Relaxed structures from a DFT study of C on As's site at the Ga core of the 90° Shockley partial in GaAs (F-43m)

They can include metastable forms and reference structures, such as a clean host or a free molecule. Learned potentials proposed many of the starting structures, and made any amorphous part.

The defect in the dipole's cell (As287CGa288, charge +1), relaxed in r2SCAN:
576
Lattice="19.6274 -19.6999 0.0151 21.968 19.6999 -0.0305 0 0 16.0337" pbc="T T T"
As 10.982 -10.254 0.019
As 17.974 -10.251 0.008
Ga 20.295 -9.438 0.004
As 20.326 -6.978 0.01
As 27.202 -6.996 0
Ga 22.645 -6.158 0.006
Ga 29.505 -6.205 0.019
Ga 8.594 -6.116 0.005
Ga 15.705 -6.143 0.004
As 15.83 -3.684 0.001
As 22.763 -3.697 0.006
As 29.561 -3.746 0.013
Ga 18.191 -2.869 0.006
Ga 25.082 -2.866 -0.004
As 3.525 -0.399 0.006
As 18.517 -0.423 0.004
Ga 7.923 0.509 0.027
As 35.453 2.828 -0.001
As 21.133 2.869 0.001
As 14.333 3.01 -0.003
Ga 23.466 3.707 -0.004
Ga 37.767 3.711 -0.019
Ga 16.624 3.757 0.006
As 30.602 6.104 0.028
As 16.707 6.19 0.012
As 23.579 6.163 -0.001
Ga 12.135 6.995 -0.005
Ga 19.003 6.994 0.002
Ga 25.91 6.976 0.001
Ga 32.94 6.955 -0.003
As 12.134 9.422 -0.007
As 19.024 9.441 0.003
As 25.947 9.439 -0.004
Ga 14.431 10.21 0.031
Ga 21.322 10.269 -0.007
Ga 28.273 10.26 0.005
As 21.288 12.725 -0.014
As 28.249 12.729 -0.012
Ga 16.69 13.466 -0.01
Ga 23.592 13.551 -0.019
Ga 18.853 16.8 -0.026
Ga 30.587 3.618 0.084
As 14.406 12.648 0.07
Ga 31.872 -3.017 0.215
Ga 13.884 0.628 0.308
As 32.43 -0.626 0.722
Ga 11.672 0.623 1.418
As 34.725 -0.615 1.736
As 12.257 -3.586 1.881
As 28.785 -0.476 1.95
Ga 24.318 0.424 1.936
Ga 39.296 0.434 1.947
As 10.97 2.941 1.939
Ga 6.499 3.763 1.923
As 21.993 19.282 1.943
As 17.011 -16.813 1.995
Ga 19.323 -15.986 1.99
As 19.186 -13.535 2.001
As 26.055 -13.504 1.98
Ga 14.479 -12.746 2.013
Ga 21.492 -12.72 1.996
As 14.47 -10.263 2.01
As 21.448 -10.266 2.002
As 28.308 -10.249 1.994
Ga 23.756 -9.457 1.993
Ga 30.616 -9.501 2.008
Ga 9.815 -9.389 2.025
Ga 16.807 -9.436 2.015
As 30.607 -7.076 2.011
As 16.842 -6.965 2.023
As 23.775 -6.999 2.002
As 9.827 -6.893 2.009
Ga 19.181 -6.155 2.016
Ga 26.075 -6.179 2.002
Ga 12.183 -6.068 1.954
As 5.035 -3.663 2.014
As 19.303 -3.693 2.024
As 26.164 -3.721 2
Ga 35.108 -3.034 2.005
Ga 21.643 -2.864 2.008
Ga 28.468 -2.935 2.013
Ga 7.353 -2.783 2.041
Ga 14.697 -2.811 1.991
As 21.961 -0.413 1.99
Ga 4.662 0.436 2.031
Ga 17.504 0.416 2.043
As 4.252 2.877 1.98
As 17.704 2.873 2.01
As 24.628 2.872 1.991
Ga 34.163 3.574 2.006
Ga 20.011 3.701 2.008
Ga 27.004 3.669 1.998
Ga 13.211 3.836 1.989
As 27.085 6.139 1.999
As 34.105 6.075 1.992
As 13.272 6.25 2.014
As 20.125 6.155 2.006
Ga 29.435 6.943 2.038
Ga 8.707 7.024 1.954
Ga 15.577 6.993 2.018
Ga 22.434 6.989 2.004
As 15.584 9.426 2.03
As 22.472 9.447 2
As 29.462 9.432 2.01
Ga 17.874 10.245 2.009
Ga 24.787 10.274 1.998
As 17.837 12.693 2.005
As 24.765 12.736 1.99
Ga 20.122 13.529 1.992
Ga 27.082 13.573 1.995
As 20.016 15.983 1.976
Ga 22.297 16.823 1.966
Ga 32.892 -6.299 2.117
As 15.216 -0.399 2.08
As 7.048 -0.323 2.143
As 31.711 2.771 2.137
As 32.856 -3.869 2.24
Ga 31.031 0.396 2.452
As 11.784 -0.377 3.693
Ga 11.186 -2.763 3.928
As 38.09 -0.425 3.893
Ga 27.638 0.403 3.905
Ga 35.703 0.417 3.869
As 20.455 -16.822 4.006
Ga 22.744 -15.989 4.008
As 15.688 -13.542 4.011
As 22.627 -13.543 4.007
Ga 18.014 -12.722 4.008
Ga 24.917 -12.725 4.004
As 10.981 -10.259 4.023
As 17.98 -10.262 4.012
As 24.872 -10.282 4.008
Ga 27.162 -9.475 4.003
Ga 13.307 -9.393 4.008
Ga 20.301 -9.447 4.01
As 20.331 -6.988 4.014
As 27.159 -7.043 4.009
As 13.326 -6.904 3.994
Ga 29.467 -6.333 4.015
Ga 22.649 -6.172 4.01
Ga 15.683 -6.112 4.027
Ga 8.671 -6.002 4.02
As 29.459 -3.918 4.003
As 36.243 -3.764 4.027
As 22.76 -3.711 4.009
As 15.779 -3.644 4.044
As 8.697 -3.489 4.018
Ga 3.787 -2.874 4.004
Ga 25.072 -2.881 4.002
Ga 18.162 -2.849 4.028
As 3.45 -0.42 3.976
As 25.337 -0.426 3.978
Ga 1.133 0.425 3.969
Ga 20.866 0.42 4.032
As 28.145 2.827 4.025
As 14.283 2.874 3.973
As 21.14 2.872 4.011
As 35.435 2.86 3.989
As 7.569 3.011 3.982
Ga 16.577 3.689 4.013
Ga 23.476 3.702 4
Ga 37.78 3.7 3.969
Ga 9.846 3.824 3.95
As 16.68 6.142 4.019
As 9.847 6.248 3.951
As 23.591 6.164 4.002
Ga 32.941 6.945 4.005
Ga 12.137 7.027 4.014
Ga 18.98 6.964 4.01
Ga 25.923 6.987 4.001
As 19.012 9.415 4.009
As 12.131 9.451 4.015
As 25.968 9.457 3.998
Ga 14.441 10.2 4.042
Ga 21.309 10.252 4.004
Ga 28.299 10.3 4.006
As 21.274 12.708 3.997
As 28.306 12.786 3.993
Ga 16.692 13.485 4.017
Ga 23.574 13.534 3.991
As 23.46 15.989 3.976
Ga 18.858 16.821 3.972
As 18.516 -0.405 4.091
Ga 14.076 0.402 4.077
Ga 30.569 3.61 4.131
As 30.596 6.098 4.07
As 14.425 12.628 4.08
Ga 31.668 -3.043 4.244
Ga 8.081 0.627 4.242
As 31.151 -0.639 4.771
Ga 10.301 0.611 5.329
As 28.847 -0.624 5.763
As 34.784 -0.478 5.918
Ga 39.251 0.421 5.913
As 10.932 2.929 5.918
As 21.972 19.285 5.936
As 16.982 -16.822 6.013
Ga 19.301 -15.996 6.021
As 19.173 -13.542 6.019
As 26.051 -13.506 6.025
Ga 14.516 -12.703 6.016
Ga 21.481 -12.727 6.019
As 21.439 -10.272 6.02
As 28.31 -10.255 6.008
As 14.488 -10.233 6.009
Ga 23.746 -9.466 6.023
Ga 30.61 -9.479 6.035
Ga 9.815 -9.393 6.027
Ga 16.822 -9.426 6.015
As 30.605 -7.051 6.041
As 16.855 -6.965 6.016
As 23.761 -7.012 6.021
As 9.824 -6.897 6.025
Ga 19.19 -6.155 6.018
Ga 26.061 -6.209 6.018
Ga 12.173 -6.056 6.015
As 26.126 -3.761 6.016
As 5 -3.698 6.001
As 19.313 -3.698 6.02
As 12.226 -3.568 6.02
Ga 28.424 -3.03 5.989
Ga 21.651 -2.87 6.015
Ga 35.082 -2.943 6.014
Ga 7.301 -2.803 5.997
As 6.742 -0.393 6.026
As 21.971 -0.42 6.031
Ga 4.465 0.425 6.013
Ga 24.294 0.435 6.005
As 4.241 2.882 6.004
As 17.676 2.868 6.03
As 24.611 2.881 6.012
Ga 13.22 3.72 5.981
Ga 19.999 3.687 6.016
Ga 26.97 3.697 6.002
Ga 34.244 3.69 6.031
Ga 6.502 3.759 6.046
As 20.117 6.146 6.015
As 13.254 6.167 6
As 27.074 6.158 6.013
As 34.16 6.153 6.006
Ga 8.71 7.011 5.974
Ga 15.552 6.963 6.023
Ga 22.43 6.975 6.007
Ga 29.419 6.97 6.046
As 15.574 9.403 6.042
As 22.467 9.433 6.007
As 29.455 9.449 6.018
Ga 17.868 10.221 6.013
Ga 24.782 10.255 6.002
As 17.84 12.667 6.009
As 24.75 12.715 5.993
Ga 20.117 13.529 5.999
Ga 27.064 13.546 5.989
As 20.008 15.987 5.983
Ga 22.289 16.826 5.979
Ga 32.9 -6.289 6.094
Ga 14.637 -2.783 6.07
Ga 17.322 0.423 6.091
As 31.914 2.825 6.148
As 32.87 -3.855 6.172
As 14.93 -0.334 6.228
Ga 32.555 0.442 6.454
As 10.163 -0.389 7.632
Ga 10.81 -2.77 7.92
As 25.5 -0.423 7.943
Ga 27.894 0.417 7.899
Ga 35.935 0.39 7.876
Ga 9.851 3.779 7.925
As 20.473 -16.82 8.031
Ga 22.777 -15.99 8.045
As 15.687 -13.533 8.024
As 22.634 -13.541 8.026
Ga 18.01 -12.712 8.025
Ga 24.93 -12.729 8.045
As 10.982 -10.254 8.032
As 17.974 -10.251 8.025
As 24.892 -10.274 8.032
Ga 13.315 -9.413 8.018
Ga 20.294 -9.438 8.024
Ga 27.185 -9.449 8.017
As 20.326 -6.979 8.027
As 27.203 -6.999 8.023
As 13.351 -6.935 8.002
Ga 22.645 -6.158 8.022
Ga 29.505 -6.205 8.04
Ga 8.589 -6.112 8.028
Ga 15.703 -6.141 8.025
As 36.23 -3.795 8.002
As 15.822 -3.682 8.028
As 22.763 -3.697 8.022
As 29.563 -3.747 8.031
As 8.496 -3.647 8.023
Ga 3.805 -2.87 8.014
Ga 18.184 -2.87 8.03
Ga 25.082 -2.866 8.014
As 3.414 -0.422 8.032
As 38.233 -0.436 7.955
Ga 1.084 0.42 8.011
Ga 20.834 0.418 8.019
Ga 7.883 0.455 7.986
As 35.452 2.826 8.015
As 21.129 2.867 8.022
As 28.183 2.856 7.983
As 14.315 3.007 8.039
Ga 23.463 3.705 8.015
Ga 37.766 3.71 7.998
Ga 16.61 3.751 8.034
As 30.602 6.105 8.044
As 9.833 6.211 7.974
As 16.699 6.184 8.031
As 23.577 6.16 8.016
Ga 12.128 6.983 7.996
Ga 18.996 6.988 8.02
Ga 25.908 6.974 8.018
Ga 32.941 6.956 8.011
As 12.132 9.412 8.008
As 19.018 9.434 8.022
As 25.945 9.435 8.012
Ga 14.427 10.205 8.045
Ga 21.316 10.261 8.011
Ga 28.271 10.257 8.022
As 21.278 12.716 8.005
As 28.245 12.724 8.002
Ga 16.688 13.463 8.007
Ga 23.58 13.539 7.998
As 23.471 15.995 7.986
Ga 18.851 16.799 7.991
As 18.502 -0.423 8.05
As 7.61 2.909 8.073
Ga 30.588 3.618 8.099
As 14.404 12.644 8.087
Ga 31.873 -3.018 8.232
Ga 13.874 0.622 8.307
As 32.433 -0.627 8.738
Ga 11.59 0.696 9.262
As 34.727 -0.618 9.753
As 12.221 -3.543 9.895
As 10.895 2.956 9.949
As 16.992 -16.818 10.021
Ga 19.297 -15.986 10.022
As 26.07 -13.582 10.04
As 19.179 -13.534 10.025
Ga 14.476 -12.746 10.029
Ga 21.486 -12.718 10.029
As 14.469 -10.263 10.025
As 21.444 -10.263 10.024
As 28.309 -10.272 10.017
Ga 30.612 -9.514 10.024
Ga 9.818 -9.397 10.039
Ga 16.805 -9.436 10.032
Ga 23.747 -9.441 10.023
As 30.605 -7.086 10.029
As 16.842 -6.967 10.04
As 23.772 -6.988 10.023
As 9.829 -6.902 10.02
Ga 19.18 -6.156 10.033
Ga 26.075 -6.178 10.021
Ga 12.173 -6.039 9.973
As 5.021 -3.667 10.031
As 19.304 -3.695 10.042
As 26.166 -3.72 10.018
Ga 35.106 -3.038 10.023
Ga 21.642 -2.864 10.024
Ga 28.469 -2.934 10.031
Ga 14.668 -2.818 10.013
As 28.789 -0.476 9.965
As 21.963 -0.414 10.011
Ga 4.547 0.447 10.015
Ga 24.32 0.425 9.954
Ga 39.277 0.429 9.981
As 4.327 2.899 10.039
As 17.692 2.869 10.034
As 24.63 2.872 10.008
Ga 34.16 3.573 10.021
Ga 20.005 3.696 10.028
Ga 27.006 3.669 10.015
Ga 13.155 3.833 10.019
As 27.086 6.138 10.016
As 34.104 6.074 10.007
As 13.255 6.242 10.024
As 20.12 6.151 10.024
Ga 8.697 6.996 9.99
Ga 15.564 6.984 10.035
Ga 22.43 6.985 10.021
As 15.574 9.417 10.046
As 22.469 9.443 10.017
As 29.462 9.43 10.026
Ga 17.866 10.238 10.028
Ga 24.785 10.269 10.014
As 17.83 12.685 10.024
As 24.76 12.732 10.006
Ga 20.116 13.522 10.011
Ga 27.078 13.567 10.007
As 20.007 15.976 9.996
Ga 22.286 16.816 9.989
As 21.966 19.273 9.989
Ga 32.889 -6.305 10.134
Ga 7.341 -2.802 10.079
As 15.137 -0.4 10.123
As 6.938 -0.325 10.086
Ga 17.451 0.416 10.081
Ga 29.435 6.941 10.054
As 31.71 2.771 10.152
As 32.855 -3.873 10.257
Ga 6.666 3.658 10.274
Ga 31.034 0.396 10.467
As 11.527 -0.316 11.702
As 38.078 -0.433 11.923
Ga 27.643 0.404 11.92
Ga 35.695 0.415 11.891
Ga 9.518 3.64 11.921
As 20.449 -16.825 12.024
Ga 22.74 -16.005 12.021
As 15.681 -13.543 12.028
As 22.636 -13.549 12.024
Ga 18.006 -12.721 12.027
Ga 24.931 -12.719 12.016
As 10.982 -10.264 12.038
As 17.976 -10.262 12.03
As 24.869 -10.277 12.024
Ga 27.162 -9.48 12.018
Ga 13.306 -9.393 12.02
Ga 20.295 -9.444 12.028
As 20.33 -6.987 12.03
As 27.159 -7.047 12.025
As 13.325 -6.9 12.002
Ga 29.467 -6.336 12.03
Ga 22.644 -6.162 12.027
Ga 15.684 -6.114 12.043
Ga 8.668 -6.04 12.03
As 29.46 -3.92 12.019
As 36.235 -3.775 12.046
As 22.76 -3.705 12.024
As 8.701 -3.53 12.019
Ga 3.787 -2.875 12.024
Ga 18.159 -2.854 12.043
Ga 25.074 -2.879 12.018
Ga 11.148 -2.753 11.961
As 3.454 -0.425 12.013
As 25.343 -0.425 11.993
Ga 1.131 0.424 12.004
Ga 20.858 0.419 12.046
Ga 7.506 1.063 12.005
As 28.146 2.828 12.042
As 14.25 2.881 11.99
As 21.143 2.869 12.027
As 35.423 2.858 12.008
C 7.591 3.024 11.984
Ga 16.565 3.684 12.032
Ga 23.478 3.701 12.016
Ga 37.764 3.699 11.989
As 9.801 6.114 11.971
As 16.671 6.138 12.035
As 23.591 6.163 12.019
Ga 32.942 6.941 12.021
Ga 12.086 6.962 12.022
Ga 18.975 6.959 12.027
Ga 25.922 6.985 12.018
As 12.103 9.402 12.03
As 19.009 9.412 12.026
As 25.966 9.455 12.015
Ga 21.307 10.25 12.021
Ga 28.297 10.292 12.022
As 21.274 12.706 12.014
As 28.3 12.779 12.007
Ga 16.68 13.471 12.035
Ga 23.575 13.532 12.008
As 23.46 15.986 11.995
Ga 18.85 16.814 11.993
As 15.774 -3.646 12.057
As 18.5 -0.408 12.106
Ga 13.946 0.421 12.089
Ga 30.57 3.61 12.147
As 30.596 6.097 12.087
Ga 14.416 10.171 12.057
As 14.413 12.606 12.096
Ga 31.668 -3.044 12.26
As 31.152 -0.639 12.787
Ga 6.681 3.671 13.696
As 28.848 -0.624 13.779
Ga 10.885 0.656 13.802
As 34.778 -0.481 13.939
Ga 39.253 0.421 13.936
As 10.881 3.041 13.923
As 16.972 -16.824 14.027
Ga 19.287 -15.996 14.027
As 26.076 -13.575 13.99
As 19.17 -13.542 14.032
Ga 14.513 -12.704 14.032
Ga 21.48 -12.727 14.022
As 21.436 -10.271 14.033
As 28.313 -10.267 14.019
As 14.487 -10.236 14.022
Ga 23.739 -9.452 14.027
Ga 30.609 -9.487 14.048
Ga 9.818 -9.403 14.044
Ga 16.82 -9.427 14.032
As 16.856 -6.967 14.031
As 23.758 -7.001 14.034
As 9.827 -6.909 14.039
Ga 19.191 -6.156 14.034
Ga 26.06 -6.206 14.03
Ga 12.175 -6.07 14.026
As 26.126 -3.759 14.031
As 5.034 -3.665 14.015
As 19.316 -3.7 14.032
As 12.23 -3.577 14.024
Ga 28.424 -3.029 14.004
Ga 21.653 -2.869 14.03
Ga 35.079 -2.945 14.032
Ga 7.353 -2.793 13.968
As 21.978 -0.421 14.038
As 6.946 -0.308 13.968
Ga 24.299 0.436 14.017
Ga 4.559 0.455 13.998
As 4.344 2.906 13.965
As 17.68 2.866 14.039
As 24.614 2.881 14.028
Ga 20.004 3.689 14.028
Ga 26.972 3.697 14.019
Ga 13.226 3.767 13.992
As 20.12 6.148 14.03
As 13.252 6.196 14.02
As 27.075 6.158 14.029
As 34.157 6.153 14.025
Ga 8.706 6.997 13.967
Ga 15.558 6.97 14.041
Ga 22.434 6.98 14.023
As 22.473 9.441 14.023
As 29.456 9.447 14.035
Ga 17.868 10.223 14.029
Ga 24.79 10.267 14.019
As 17.84 12.668 14.026
As 24.766 12.732 14.01
Ga 20.119 13.53 14.016
Ga 27.085 13.566 14.007
As 20.011 15.987 14.001
Ga 22.293 16.826 13.998
As 21.981 19.283 13.967
As 30.604 -7.057 14.056
Ga 32.898 -6.293 14.109
Ga 14.638 -2.783 14.082
Ga 17.297 0.424 14.096
Ga 34.239 3.69 14.051
Ga 29.419 6.969 14.063
As 15.572 9.407 14.058
As 32.868 -3.859 14.189
As 14.881 -0.326 14.223
As 31.911 2.824 14.167
Ga 32.551 0.442 14.474
As 10.203 -0.442 15.834
Ga 27.893 0.417 15.915
Ga 35.933 0.392 15.893
As 7.62 2.941 15.914
As 20.488 -16.819 16.011
Ga 22.793 -15.995 15.993
As 15.687 -13.531 16.04
As 22.641 -13.544 16.022
Ga 18.01 -12.711 16.039
Ga 24.935 -12.73 15.993
As 24.893 -10.274 16.016
Ga 13.317 -9.422 16.032
Ga 27.185 -9.445 16.02
As 13.356 -6.947 16.012
As 36.231 -3.793 16.019
As 8.507 -3.647 16.025
Ga 3.832 -2.855 16.031
Ga 10.849 -2.851 15.958
As 25.499 -0.423 15.959
As 38.23 -0.437 15.971
Ga 1.155 0.425 16.008
Ga 20.844 0.42 16.02
As 28.182 2.856 16.001
Ga 9.867 3.798 16.01
As 9.84 6.226 15.986
As 23.492 16.009 15.999
